Relaxed point defects in PbO (Pbcm)

Each is one defect in a periodic cell, named by the atoms that it adds and removes. Nearby atoms may have rearranged, and its site needn't be the most stable one. Unless it was free, the lattice is the bulk crystal's, which may come from another functional.

Pb in place of one O atom (O31Pb33, charge +2), loosely relaxed in r2SCAN+rVV10:
64
Lattice="-5.9297 0 9.4126 5.9297 0 9.4126 -5.9297 11.0174 0" pbc="T T T"
O -5.073 8.68 1.136
O -0.673 0.502 1.151
Pb -1.37 2.669 1.165
Pb -7.203 10.954 3.421
O -0.859 2.188 3.527
Pb -1.448 5.584 3.526
Pb -4.489 8.27 3.472
O -4.991 10.482 3.48
O -0.679 0.424 5.753
Pb -1.379 2.622 5.818
O -5.022 8.741 5.847
Pb -4.396 10.904 5.791
O -5.139 3.236 5.872
O 0.785 3.229 5.9
Pb -4.52 5.408 5.908
O -0.862 5.998 5.883
Pb -1.358 8.191 5.915
Pb -7.204 8.264 5.883
O -6.664 6.101 5.962
Pb -7.16 10.771 7.794
O -0.703 1.949 8.13
Pb 1.362 2.808 8.149
O -5.168 4.995 8.242
O 0.743 4.961 8.222
Pb -1.41 5.518 8.176
O -0.789 7.692 8.217
Pb -4.484 8.204 8.179
O -4.981 10.41 8.162
Pb -4.555 2.811 8.295
Pb -7.331 5.609 8.255
O -6.689 7.788 8.256
Pb -1.284 11.008 8.289
Pb -0.873 1.293 10.335
Pb -1.35 8.204 10.53
Pb -10.374 10.895 10.543
O -5.158 3.297 10.594
O 0.313 3.275 10.647
Pb 1.217 5.408 10.601
Pb -4.694 5.549 10.6
O -0.935 5.995 10.598
O -6.865 6.056 10.594
Pb -7.214 8.279 10.6
O -5.01 8.661 10.585
Pb -4.254 10.756 10.576
Pb -2.007 3.672 11.208
O -0.965 2.198 12.919
Pb -4.654 2.777 12.946
Pb 1.22 2.823 12.928
O -0.762 7.909 12.949
O -5.06 10.494 12.934
O -5.217 4.97 12.953
O 0.659 5.025 12.985
O -6.721 7.755 12.953
Pb -4.54 8.275 13.015
Pb -1.431 5.809 13.213
Pb -7.235 10.959 13.227
O -0.727 0.53 15.303
Pb -4.618 5.448 15.265
O -5.116 8.77 15.302
Pb -4.471 10.939 15.342
Pb -1.367 2.723 15.408
Pb -4.529 8.226 17.625
O -5.042 10.446 17.625
O -0.796 2.198 17.65

Pb in place of one O atom (O31Pb33, charge +4), loosely relaxed in r2SCAN+rVV10:
64
Lattice="-5.9297 0 9.4126 5.9297 0 9.4126 -5.9297 11.0174 0" pbc="T T T"
O -0.793 0.423 1.179
Pb -1.429 2.625 1.184
O -5.064 8.713 1.172
Pb -1.503 5.539 3.521
Pb -7.232 10.967 3.505
O -0.863 2.186 3.593
Pb -4.559 8.308 3.618
O -5.049 10.557 3.588
Pb -1.438 2.689 5.737
O -5.246 3.307 5.847
O 0.689 3.311 5.915
O -6.788 6.073 5.906
O -0.855 6.083 5.858
Pb -7.424 8.242 5.891
Pb -1.492 8.251 5.877
O -5.253 8.853 5.892
Pb -4.546 10.979 5.911
Pb -4.614 5.507 5.999
O -0.791 0.558 6.072
Pb 1.398 3.035 8.042
Pb -4.673 8.13 8.049
Pb -1.369 5.637 8.067
O 0.819 5.15 8.167
O -6.863 7.722 8.205
O -0.824 7.794 8.212
Pb -7.278 10.969 8.161
Pb -4.611 2.819 8.323
O -5.255 4.981 8.255
Pb -7.432 5.537 8.253
Pb -1.298 10.97 8.27
O -5.126 10.331 8.513
O -0.74 2.043 8.858
Pb 0.634 1.4 10.587
O -5.229 3.17 10.59
Pb -1.622 3.518 10.581
O 0.718 3.57 10.58
Pb -4.682 5.539 10.592
Pb 1.406 5.67 10.589
O -6.925 5.944 10.591
O -0.814 5.927 10.589
O -5.052 8.141 10.579
Pb -1.272 8.101 10.592
Pb -7.29 8.171 10.591
Pb -3.826 9.935 10.576
Pb -10.44 10.914 10.595
O -0.742 2.045 12.306
O -5.142 10.334 12.631
Pb -4.609 2.818 12.862
O -5.256 4.979 12.922
O 0.816 5.142 13.004
O -6.863 7.725 12.972
O -0.824 7.786 12.966
Pb -7.285 10.976 13.016
Pb 1.393 3.029 13.136
Pb -1.373 5.629 13.109
Pb -4.674 8.148 13.118
O -0.791 0.563 15.103
Pb -4.611 5.515 15.172
O -5.251 8.861 15.275
Pb -4.549 10.987 15.279
Pb -1.444 2.69 15.451
O -0.865 2.19 17.592
Pb -4.558 8.311 17.562
O -5.045 10.564 17.583

Pb in place of one O atom (O31Pb33, charge -2), loosely relaxed in r2SCAN+rVV10:
64
Lattice="-5.9297 0 9.4126 5.9297 0 9.4126 -5.9297 11.0174 0" pbc="T T T"
Pb -1.439 2.786 1.164
O -5.168 8.899 1.169
O -0.813 2.305 3.427
Pb -4.526 8.401 3.422
Pb -1.403 0.118 3.549
Pb -1.271 5.514 3.527
O -5.128 10.556 3.523
O -0.599 0.746 5.722
Pb -4.467 5.473 5.819
Pb -7.246 8.167 5.816
O -5.089 8.775 5.81
Pb -4.45 10.965 5.828
Pb -1.32 2.861 5.869
O -5.064 3.323 5.873
O 0.87 3.294 5.879
O -0.713 5.943 5.921
O -6.632 5.991 5.852
Pb -1.336 8.123 5.965
Pb -7.348 10.932 7.75
O -0.951 2.267 8.119
O -5.127 10.479 8.116
Pb 4.529 0.121 8.187
Pb -4.554 2.783 8.22
O -5.017 5.01 8.203
Pb -7.194 5.522 8.226
O -6.7 7.726 8.199
Pb -4.55 8.311 8.209
Pb 1.218 2.684 8.306
O 0.847 4.942 8.267
Pb -1.309 5.552 8.325
O -0.754 7.754 8.279
Pb -1.737 0.087 10.608
Pb -4.78 0.171 10.572
O 4.727 0.514 10.571
O -5.098 3.237 10.577
O 0.695 3.259 10.598
Pb -4.458 5.408 10.583
Pb 1.444 5.399 10.591
O -6.619 5.837 10.586
O -0.673 6.122 10.597
Pb -7.328 8.046 10.581
Pb -1.372 8.278 10.585
O -5.109 8.62 10.589
Pb -4.658 10.884 10.6
Pb -1.595 2.965 10.694
Pb 1.245 2.709 12.901
Pb -4.557 2.785 12.941
O 0.854 4.963 12.915
Pb -1.308 5.588 12.877
O -0.753 7.789 12.907
O -0.93 2.284 13.037
O -5.026 5.011 12.964
O -6.713 7.718 12.982
Pb -4.556 8.274 12.965
O -5.117 10.446 13.058
Pb -7.334 10.845 13.456
Pb -1.32 2.865 15.29
Pb -4.44 10.93 15.334
O -0.576 0.766 15.428
Pb -4.475 5.445 15.363
O -5.104 8.744 15.361
O -5.133 10.532 17.627
O -0.815 2.309 17.722
Pb -4.53 8.376 17.742

Pb in place of one O atom (O31Pb33, charge -4), relaxed in r2SCAN+rVV10:
64
Lattice="-5.9297 0 9.4126 5.9297 0 9.4126 -5.9297 11.0174 0" pbc="T T T"
O -0.86 0.52 1.158
Pb -1.442 2.829 1.167
O -5.093 8.846 1.167
O -0.823 2.359 3.447
Pb -1.354 0.142 3.463
Pb -4.512 8.395 3.489
O -5.087 10.57 3.485
Pb -1.308 5.526 3.582
O -0.672 0.731 5.687
O 0.838 3.295 5.846
Pb -4.493 5.464 5.806
O -6.646 6.023 5.821
Pb -7.228 8.216 5.834
O -5.092 8.829 5.769
Pb 1.441 0.013 5.862
Pb -1.336 2.865 5.856
O -5.104 3.33 5.895
O -0.715 5.982 5.948
Pb -1.308 8.177 5.942
Pb -7.465 10.99 7.755
O -5.2 10.582 8.033
O -1.013 2.28 8.122
O -5.069 5.034 8.201
Pb -7.241 5.541 8.179
O -6.725 7.746 8.172
Pb 4.589 0.137 8.268
Pb -4.565 2.822 8.254
O 0.82 4.963 8.263
Pb -1.33 5.558 8.319
O -0.737 7.755 8.271
Pb -4.562 8.45 8.414
Pb 1.171 2.611 8.474
Pb -4.553 0.089 10.577
O -5.092 3.138 10.573
O 0.526 3.396 10.606
O -6.789 5.523 10.585
Pb -4.545 5.491 10.579
Pb 1.384 5.464 10.586
O -0.735 6.104 10.591
Pb -7.459 7.903 10.591
O -5.261 7.868 10.586
Pb -1.336 8.3 10.578
Pb -7.054 10.96 10.589
Pb 1.852 0.005 10.66
Pb -1.701 2.805 10.684
Pb 1.217 2.672 12.772
Pb -4.548 8.385 12.763
Pb -4.565 2.826 12.909
O 0.827 5.011 12.916
Pb -1.331 5.593 12.871
O -0.751 7.788 12.901
O -0.976 2.267 13.043
O -5.065 5.036 12.96
O -6.733 7.735 13.004
O -5.164 10.536 13.112
Pb -7.424 10.92 13.433
Pb -1.341 2.859 15.314
Pb -4.465 10.995 15.295
Pb -4.489 5.425 15.391
O -5.1 8.807 15.399
O -0.638 0.745 15.474
O -0.832 2.356 17.704
Pb -4.507 8.378 17.674
O -5.084 10.554 17.661

Pb in place of one O atom (O31Pb33, charge +3, atomic moments summing to 0.6 μB), loosely relaxed in r2SCAN+rVV10:
64
Lattice="-5.9297 0 9.4126 5.9297 0 9.4126 -5.9297 11.0174 0" pbc="T T T"
O -0.699 0.503 1.159
Pb -1.383 2.675 1.174
O -5.097 8.68 1.167
O -0.84 2.209 3.531
Pb -1.452 5.572 3.522
Pb -4.533 8.262 3.532
O -5.011 10.49 3.522
Pb -7.191 10.991 3.465
O -0.732 0.492 5.803
Pb -1.379 2.688 5.784
Pb -4.472 10.925 5.846
O -5.139 3.257 5.865
O 0.784 3.259 5.875
O -0.838 6.023 5.872
O -6.708 6.069 5.924
Pb -7.302 8.242 5.887
Pb -1.413 8.203 5.919
O -5.133 8.782 5.866
Pb -4.525 5.437 5.951
Pb -7.301 10.88 7.84
Pb 1.363 2.838 8.1
Pb -1.373 5.536 8.105
O -5.185 5.001 8.24
O 0.79 5.005 8.2
O -0.817 7.709 8.234
O -6.772 7.764 8.232
Pb -4.584 8.233 8.158
O -0.762 2.035 8.264
Pb -4.566 2.818 8.309
Pb -7.36 5.581 8.265
O -5.127 10.439 8.297
Pb -1.275 11.013 8.285
Pb -0.421 1.202 10.422
O -5.18 3.302 10.585
O 0.427 3.298 10.587
Pb 1.32 5.451 10.564
Pb -4.693 5.562 10.593
O -0.875 5.914 10.589
O -6.871 6.05 10.59
Pb -1.346 8.135 10.562
Pb -7.249 8.265 10.599
O -5.033 8.547 10.604
Pb -10.394 10.889 10.572
Pb -3.989 10.497 10.657
Pb -1.838 3.707 10.939
O -0.901 2.184 12.76
Pb -4.616 2.811 12.901
O -5.204 5 12.934
O -5.104 10.458 12.858
Pb 1.288 2.837 12.993
O 0.777 5.036 12.972
O -6.794 7.758 12.965
O -0.812 7.785 12.963
Pb -4.609 8.22 13.055
Pb -1.343 5.665 13.2
Pb -7.286 10.978 13.218
Pb -4.59 5.466 15.237
O -0.747 0.545 15.282
O -5.178 8.797 15.309
Pb -4.5 10.943 15.321
Pb -1.367 2.727 15.424
O -0.808 2.212 17.632
Pb -4.56 8.25 17.618
O -5.038 10.484 17.628

Pb in place of one O atom (O31Pb33, charge +1, atomic moments summing to 0.6 μB), loosely relaxed in r2SCAN+rVV10:
64
Lattice="-5.9297 0 9.4126 5.9297 0 9.4126 -5.9297 11.0174 0" pbc="T T T"
O -5.072 8.745 1.133
O -0.777 0.512 1.155
Pb -1.382 2.709 1.176
O -0.865 2.23 3.502
Pb -1.382 5.582 3.54
Pb -4.478 8.294 3.454
O -5.01 10.49 3.479
Pb -7.226 11.001 3.463
O -0.612 0.512 5.701
Pb -7.233 8.16 5.806
O -5.061 8.727 5.825
Pb -4.385 10.9 5.793
Pb -1.366 2.647 5.858
O -5.108 3.24 5.879
O 0.784 3.223 5.923
Pb -4.521 5.413 5.874
O -6.682 6.002 5.927
O -0.83 6.017 5.906
Pb -1.332 8.203 5.908
Pb -7.22 10.607 7.659
O -5.019 10.41 8.116
O -0.845 1.897 8.156
O 0.712 4.942 8.246
O -5.124 5.012 8.246
Pb -1.42 5.571 8.222
O -0.781 7.743 8.219
O -6.694 7.786 8.24
Pb -4.495 8.216 8.164
Pb 4.609 0.028 8.274
Pb 1.221 2.737 8.338
Pb -4.54 2.823 8.296
Pb -7.291 5.595 8.286
Pb -1.275 0.888 10.198
Pb -1.342 8.262 10.543
O -5.147 3.283 10.604
O 0.428 3.313 10.617
Pb 1.27 5.442 10.594
Pb -4.603 5.504 10.632
O -6.771 6.038 10.608
O -0.872 6.074 10.598
Pb -7.207 8.257 10.613
O -5.004 8.68 10.583
Pb -4.391 10.832 10.566
Pb -10.465 10.965 10.557
Pb -1.805 3.456 11.166
Pb 1.25 2.81 12.897
O -0.734 7.877 12.911
O -0.938 2.255 13.02
Pb -4.638 2.785 12.972
O -5.16 4.981 12.978
O 0.696 5.013 12.956
O -6.68 7.763 12.966
Pb -4.508 8.303 13.017
O -5.055 10.523 12.959
Pb -1.426 5.756 13.076
Pb -1.291 0.004 13.244
O -0.73 0.564 15.319
Pb -4.589 5.407 15.349
O -5.093 8.803 15.305
Pb -1.356 2.786 15.412
Pb -4.478 10.979 15.362
Pb -4.524 8.274 17.644
O -5.068 10.482 17.629
O -0.781 2.219 17.668

Pb in place of one O atom (O31Pb33, charge -1, atomic moments summing to 0.6 μB), loosely relaxed in r2SCAN+rVV10:
64
Lattice="-5.9297 0 9.4126 5.9297 0 9.4126 -5.9297 11.0174 0" pbc="T T T"
Pb -1.453 2.814 1.169
O -5.26 8.89 1.174
O -0.805 2.295 3.448
Pb -4.572 8.37 3.39
Pb -1.263 5.524 3.519
O -5.208 10.521 3.52
Pb -1.471 0.119 3.558
O -0.601 0.724 5.737
Pb -1.283 2.88 5.847
Pb -4.471 5.489 5.84
Pb -7.23 8.168 5.841
O -5.07 8.758 5.816
Pb -4.434 10.925 5.755
O -5.038 3.318 5.878
O 0.895 3.308 5.873
O -6.648 5.997 5.855
O -0.728 5.97 5.912
Pb -1.309 8.141 5.936
Pb -1.292 0.026 7.759
O -5.066 10.512 8.099
Pb 4.456 0.114 8.194
O -0.85 2.263 8.155
Pb -4.538 2.778 8.242
O -5.016 4.995 8.201
Pb -7.191 5.525 8.231
O -6.672 7.718 8.212
Pb -4.525 8.317 8.224
Pb 1.321 2.743 8.273
O 0.857 4.972 8.26
Pb -1.312 5.538 8.31
O -0.807 7.743 8.26
Pb -1.935 0.031 10.595
Pb -4.932 0.167 10.577
O 4.559 0.513 10.577
O -5.097 3.224 10.578
O 0.765 3.233 10.593
Pb -4.452 5.396 10.581
Pb 1.438 5.407 10.596
O -6.607 5.812 10.584
O -0.694 6.1 10.595
Pb -7.311 8.023 10.582
Pb -1.444 8.23 10.589
O -5.104 8.659 10.587
Pb -4.748 10.938 10.6
Pb -1.514 2.942 10.653
Pb 1.331 2.746 12.923
Pb -4.54 2.786 12.922
O 0.85 4.969 12.922
Pb -1.318 5.564 12.89
O -0.803 7.766 12.923
Pb -4.528 8.289 12.947
O -0.839 2.231 13.005
O -5.02 5.002 12.962
O -6.681 7.715 12.965
O -5.056 10.486 13.08
Pb -7.212 10.996 13.431
Pb -1.282 2.867 15.325
Pb -4.475 5.479 15.335
O -0.582 0.725 15.432
O -5.075 8.73 15.357
Pb -4.424 10.894 15.417
O -5.213 10.5 17.643
O -0.81 2.294 17.709
Pb -4.578 8.348 17.784

Pb in place of one O atom (O31Pb33, charge -3, atomic moments summing to 0.5 μB), loosely relaxed in r2SCAN+rVV10:
64
Lattice="-5.9297 0 9.4126 5.9297 0 9.4126 -5.9297 11.0174 0" pbc="T T T"
O -0.955 0.515 1.153
Pb -1.424 2.79 1.161
O -5.116 8.87 1.161
O -0.803 2.33 3.436
Pb -1.337 0.121 3.497
Pb -4.516 8.388 3.463
O -5.062 10.566 3.498
Pb -1.328 5.503 3.568
O -0.604 0.737 5.699
Pb -4.501 5.488 5.809
O -6.663 6.014 5.828
Pb -7.25 8.2 5.819
O -5.105 8.805 5.782
Pb -1.327 2.855 5.854
O -5.082 3.343 5.88
O 0.853 3.302 5.873
O -0.745 5.955 5.947
Pb -4.445 10.988 5.863
Pb -1.361 8.147 5.967
Pb -7.4 10.965 7.737
O -0.987 2.282 8.109
O -5.15 10.525 8.083
Pb 4.602 0.123 8.226
Pb -4.548 2.826 8.241
O -5.068 5.04 8.198
Pb -7.249 5.524 8.187
O -6.737 7.726 8.179
O 0.805 4.963 8.269
Pb -1.352 5.561 8.333
O -0.757 7.76 8.28
Pb -4.578 8.368 8.328
Pb 1.181 2.676 8.389
Pb -1.341 0.033 10.593
Pb -4.6 0.121 10.571
O -5.092 3.197 10.574
O 0.595 3.366 10.602
Pb -4.541 5.49 10.58
Pb 1.39 5.463 10.59
O -6.756 5.643 10.585
O -0.737 6.127 10.597
Pb -7.412 7.944 10.587
O -5.203 8.129 10.608
Pb -1.355 8.316 10.581
Pb -1.658 2.88 10.705
Pb -4.279 11.001 10.658
Pb 1.236 2.719 12.828
Pb -4.554 2.826 12.915
O 0.813 5.003 12.914
Pb -1.348 5.604 12.869
O -0.761 7.8 12.9
Pb -4.583 8.267 12.898
O -0.938 2.266 13.046
O -5.077 5.036 12.969
O -6.762 7.707 13.017
O -5.1 10.449 13.044
Pb -7.355 10.86 13.452
Pb -1.322 2.853 15.298
Pb -4.426 10.947 15.295
O -0.569 0.755 15.444
Pb -4.509 5.444 15.385
O -5.139 8.78 15.376
O -5.061 10.547 17.634
O -0.806 2.333 17.705
Pb -4.521 8.367 17.697

Pb in place of one O atom (O31Pb33, charge -5, atomic moments summing to 0.5 μB), loosely relaxed in r2SCAN+rVV10:
64
Lattice="-5.9297 0 9.4126 5.9297 0 9.4126 -5.9297 11.0174 0" pbc="T T T"
O -0.792 0.51 1.149
Pb -1.451 2.779 1.159
O -5.104 8.847 1.165
O -0.823 2.327 3.44
Pb -1.345 0.091 3.478
Pb -1.312 5.517 3.548
Pb -4.487 8.38 3.494
O -5.035 10.564 3.488
O -0.763 0.727 5.703
O -5.014 8.792 5.729
Pb -1.375 2.868 5.815
O 0.797 3.308 5.819
Pb -4.493 5.46 5.826
O -6.642 6.032 5.838
Pb 1.366 0.02 5.9
O -5.129 3.329 5.922
O -0.735 5.978 5.945
Pb -7.147 8.244 5.905
Pb -1.278 8.189 5.91
Pb -1.695 0.064 7.807
O -5.454 10.485 7.902
O -1.03 2.358 8.108
Pb 4.6 0.089 8.245
O -5.063 5.01 8.216
Pb -7.234 5.541 8.206
O -6.689 7.709 8.213
Pb -4.569 2.805 8.256
O 0.827 4.991 8.26
Pb -1.332 5.56 8.314
O -0.734 7.757 8.276
Pb 1.175 2.617 8.426
Pb -4.504 8.56 8.517
Pb -4.526 0.058 10.575
Pb 2.135 0.096 10.569
O -5.082 3.147 10.575
O 0.575 3.37 10.597
Pb 1.399 5.449 10.59
Pb -4.543 5.5 10.576
O -6.782 5.58 10.585
O -0.715 6.077 10.601
O -5.246 7.929 10.619
Pb -7.448 7.965 10.58
Pb -1.337 8.272 10.587
Pb -6.777 11.003 10.591
Pb -1.678 2.804 10.654
Pb 1.209 2.646 12.78
Pb -4.55 8.442 12.759
Pb -4.57 2.814 12.9
O -5.064 5.024 12.944
O 0.836 5.011 12.927
Pb -1.318 5.597 12.892
O -0.733 7.789 12.917
O -6.725 7.689 13.003
O -0.997 2.329 13.054
O -5.407 10.426 13.225
Pb -7.582 10.987 13.383
Pb -4.536 10.982 15.248
Pb -1.364 2.86 15.337
O -0.713 0.735 15.441
Pb -4.509 5.433 15.374
O -5.06 8.749 15.435
O -0.826 2.328 17.702
Pb -4.493 8.355 17.677
O -5.032 10.538 17.651
